Relaxed structures: Fm-3m LaSe(100) on Cmce LaOS(201)

8 cells of LaSe(100) on 3 of LaOS(201), with [010] along [1-3-2]; the film is strained by +3.4% and +3.0% in the plane and −1.0% along its normal. The learned potential PET-MAD placed the film on the substrate, for up to three pairs of terminations. DFT then relaxed up to 6 Å on each side of the interface, with the rest of the substrate held and the rest of the film rigid, and the same atoms of each slab alone.

The interface (86 La, 54 O, 54 S and 32 Se atoms), relaxed in r2SCAN+rVV10:
226
Lattice="-8.8912 -8.8638 0 8.8912 -8.8638 0 0 0 44.8" pbc="T T F"
S -4.224 -8.021 6.694
S 1.704 -8.021 6.694
S 7.631 -8.021 6.694
O -4.152 -12.848 6.79
O 1.775 -12.848 6.79
O -1.188 -3.984 6.79
La 0.291 -14.381 7.191
La -2.672 -5.517 7.191
La 3.255 -5.517 7.191
S 0.141 -17.184 8.218
S -2.823 -8.32 8.218
S 3.104 -8.32 8.218
La -3.052 -12.347 8.576
La 2.875 -12.347 8.576
La -0.089 -3.483 8.576
O -1.362 -14.104 8.813
O -4.326 -5.24 8.813
O 1.602 -5.24 8.813
O 1.632 -14.265 9.078
O -1.331 -5.401 9.078
O 4.596 -5.401 9.078
La -5.697 -7.271 9.243
La 0.231 -7.271 9.243
La 6.158 -7.271 9.243
S -5.142 -10.238 9.456
S 0.786 -10.238 9.456
S 6.713 -10.238 9.456
S -0.757 -11.206 10.529
S 5.17 -11.206 10.529
S 2.207 -2.343 10.529
La 0.094 -14.323 10.855
La -2.87 -5.459 10.855
La 3.058 -5.459 10.855
O -7.312 -7.394 11.086
O -1.385 -7.394 11.086
O 4.543 -7.394 11.086
O -1.403 -16.116 11.174
O -4.366 -7.252 11.174
O 1.561 -7.252 11.174
La -2.956 -9.188 11.441
La 2.972 -9.188 11.441
La 0.008 -0.324 11.441
S -3.7 -12.207 11.657
S 2.227 -12.207 11.657
S -0.737 -3.344 11.657
S -2.224 -13.236 12.767
S 3.703 -13.236 12.767
S 0.739 -4.372 12.767
La -5.928 -7.434 13.002
La 0 -7.434 13.002
La 5.927 -7.434 13.002
O -7.442 -9.298 13.318
O -4.478 -9.298 13.318
O -1.514 -9.298 13.318
O 1.45 -9.298 13.318
O 4.413 -9.298 13.318
O 7.377 -9.298 13.318
La -5.927 -11.162 13.634
La 0 -11.162 13.634
La 5.928 -11.162 13.634
S 0.739 -14.224 13.868
S -2.224 -5.361 13.868
S 3.703 -5.361 13.868
S -0.739 -15.214 14.97
S -3.703 -6.35 14.97
S 2.224 -6.35 14.97
La -2.964 -9.413 15.205
La 2.964 -9.413 15.205
La 0 -0.549 15.205
O -4.413 -11.277 15.521
O -1.45 -11.277 15.521
O 1.514 -11.277 15.521
O 4.478 -11.277 15.521
O -1.45 -2.413 15.521
O 1.514 -2.413 15.521
La -2.964 -13.141 15.837
La 2.964 -13.141 15.837
La 0 -4.277 15.837
S -6.667 -7.339 16.072
S -0.739 -7.339 16.072
S 5.188 -7.339 16.072
S -5.188 -8.329 17.174
S 0.739 -8.329 17.174
S 6.667 -8.329 17.174
La -5.928 -11.392 17.408
La 0 -11.392 17.408
La 5.928 -11.392 17.408
O -4.478 -13.255 17.724
O -1.514 -13.255 17.724
O 1.45 -13.255 17.724
O 4.413 -13.255 17.724
O -1.514 -4.392 17.724
O 1.449 -4.392 17.724
La 0 -15.119 18.04
La -2.964 -6.256 18.04
La 2.964 -6.256 18.04
S -8.152 -9.318 18.275
S -2.224 -9.318 18.275
S 3.703 -9.318 18.275
S -3.703 -10.308 19.377
S 2.224 -10.308 19.377
S -0.739 -1.444 19.377
La -2.964 -13.37 19.611
La 2.964 -13.37 19.611
La 0 -4.506 19.611
O -1.449 -15.234 19.927
O 1.514 -15.234 19.927
O -4.413 -6.37 19.927
O -1.45 -6.37 19.927
O 1.514 -6.37 19.927
O 4.478 -6.37 19.927
La -5.928 -8.234 20.244
La 0 -8.234 20.244
La 5.928 -8.234 20.244
S -0.739 -11.297 20.478
S 5.188 -11.297 20.478
S 2.224 -2.433 20.478
S -2.21 -3.463 21.527
S -5.193 -12.257 21.638
S 0.663 -12.347 21.647
La -2.913 -6.519 21.786
La 2.978 -6.465 21.816
La -0.011 -15.34 21.852
O -1.504 -8.388 22.145
O 7.361 -8.363 22.133
O -7.449 -8.33 22.082
O 1.468 -8.306 22.126
O 4.406 -8.316 22.09
O -4.433 -8.337 22.203
La 0 -1.36 22.346
La 2.93 -10.225 22.351
La -2.957 -10.255 22.511
S 3.8 -13.373 22.703
S 0.691 -4.483 22.787
S -2.454 -13.419 22.859
S 2.213 -14.223 23.781
La -5.962 -8.371 24.034
La 5.88 -8.388 23.976
S -0.782 -5.444 23.992
S 4.905 -5.448 24.041
O 4.499 -10.384 24.093
La 0.081 -8.452 24.083
O 1.517 -10.44 24.226
O -7.389 -10.262 24.226
O -1.436 -1.579 24.219
O -4.47 -10.37 24.472
O -1.46 -10.353 24.452
La -2.983 -3.316 24.53
La 2.814 -3.235 24.749
La 0.08 -12.204 24.758
S -0.736 -15.263 24.932
S 2.409 -7.569 25.733
S 0.86 -16.246 25.982
La 3.139 -10.391 26.036
La -0.059 -1.212 26.045
La -2.974 -9.865 26.19
S -1.255 -7.59 26.534
O 4.925 -12.074 26.568
S -4.774 -7.627 26.585
O 1.468 -2.907 26.617
O 1.319 -11.816 26.672
S 6.028 -9.24 26.756
La 1.09 -7.494 28.255
La 5.732 -11.734 28.588
La -7.096 -7.522 28.697
La 1.188 -12.098 28.84
La -3.032 -7.276 28.779
La 1.622 -3.215 28.82
Se -0.742 -14.438 28.931
Se 3.586 -5.549 28.895
Se -5.017 -9.978 29.018
Se -1.016 -9.932 28.997
La 5.866 -7.617 28.963
Se -0.846 -5.075 28.985
Se 3.636 -14.002 29.109
La -3.023 -12.406 29.107
Se 3.284 -9.732 29.057
Se -0.438 -0.912 29.095
Se -7.394 -7.57 31.843
Se 1.34 -7.542 31.793
Se 1.354 -12.012 31.949
Se 5.86 -7.655 31.943
Se -3.026 -7.52 31.874
Se 1.48 -3.159 31.936
Se -3.043 -3.06 31.859
La -0.846 -14.289 32.02
Se -3.014 -12.032 32.01
La -5.175 -9.815 32.028
La -0.862 -9.785 32.014
La 3.68 -5.42 32.012
La -0.823 -5.286 32.023
La -0.749 -0.919 32.049
La 3.57 -9.761 32.052
La -5.239 -5.295 32.065
Se -0.808 -14.207 34.975
La -3.029 -11.99 35.009
La 1.416 -11.99 35.009
Se -5.253 -9.775 34.975
Se -0.808 -9.775 34.975
Se 3.638 -9.775 34.975
La -7.475 -7.558 35.009
La -3.029 -7.558 35.009
La 1.417 -7.558 35.009
La 5.862 -7.558 35.009
Se -5.253 -5.343 34.975
Se -0.808 -5.343 34.975
Se 3.638 -5.343 34.975
La -3.029 -3.127 35.009
La 1.417 -3.127 35.009
Se -0.808 -0.911 34.975
La -0.807 -14.204 37.843
La -5.253 -9.772 37.843
La -0.807 -9.772 37.843
La 3.638 -9.772 37.843
La -5.253 -5.34 37.843
La -0.807 -5.34 37.843
La 3.639 -5.34 37.843
La -0.807 -0.909 37.843
Se -3.028 -11.989 38.114
Se 1.418 -11.989 38.114
Se -7.474 -7.557 38.114
Se -3.028 -7.557 38.114
Se 1.418 -7.557 38.114
Se 5.863 -7.557 38.114
Se -3.028 -3.125 38.114
Se 1.418 -3.125 38.114

The strained slab of Fm-3m LaSe(100) alone (32 La and 32 Se atoms), relaxed in r2SCAN+rVV10:
64
Lattice="-8.8912 -8.8638 0 8.8912 -8.8638 0 0 0 22.4" pbc="T T F"
Se -0.804 -14.255 6.583
Se -5.249 -9.823 6.583
Se -0.804 -9.823 6.583
Se 3.642 -9.823 6.583
Se -5.249 -5.391 6.583
Se -0.804 -5.391 6.583
Se 3.642 -5.391 6.583
Se -0.804 -0.959 6.583
La -3.028 -12.038 6.855
La 1.417 -12.038 6.855
La -7.474 -7.606 6.855
La -3.028 -7.606 6.855
La 1.417 -7.606 6.855
La 5.863 -7.606 6.855
La -3.028 -3.174 6.855
La 1.417 -3.174 6.855
La -0.806 -14.256 9.691
Se -3.03 -12.04 9.725
Se 1.416 -12.04 9.725
La -5.251 -9.824 9.691
La -0.806 -9.824 9.691
La 3.64 -9.824 9.691
Se -7.475 -7.608 9.725
Se -3.03 -7.608 9.725
Se 1.416 -7.608 9.725
Se 5.862 -7.608 9.725
La -5.251 -5.392 9.691
La -0.806 -5.392 9.691
La 3.64 -5.392 9.691
Se -3.03 -3.176 9.725
Se 1.416 -3.176 9.725
La -0.806 -0.96 9.691
Se -0.807 -14.256 12.678
La -3.028 -12.04 12.712
La 1.418 -12.04 12.712
Se -5.252 -9.825 12.678
Se -0.806 -9.825 12.678
Se 3.639 -9.825 12.678
La -7.473 -7.608 12.712
La -3.028 -7.608 12.712
La 1.418 -7.608 12.712
La 5.863 -7.608 12.712
Se -5.252 -5.393 12.678
Se -0.807 -5.393 12.678
Se 3.639 -5.393 12.678
La -3.028 -3.176 12.712
La 1.418 -3.176 12.712
Se -0.806 -0.961 12.678
La -0.806 -14.254 15.547
La -5.252 -9.822 15.547
La -0.806 -9.822 15.547
La 3.64 -9.822 15.547
La -5.252 -5.39 15.547
La -0.806 -5.39 15.547
La 3.64 -5.39 15.547
La -0.806 -0.959 15.547
Se -3.027 -12.039 15.817
Se 1.419 -12.039 15.817
Se -7.472 -7.607 15.817
Se -3.027 -7.607 15.817
Se 1.419 -7.607 15.817
Se 5.864 -7.607 15.817
Se -3.027 -3.175 15.817
Se 1.419 -3.175 15.817
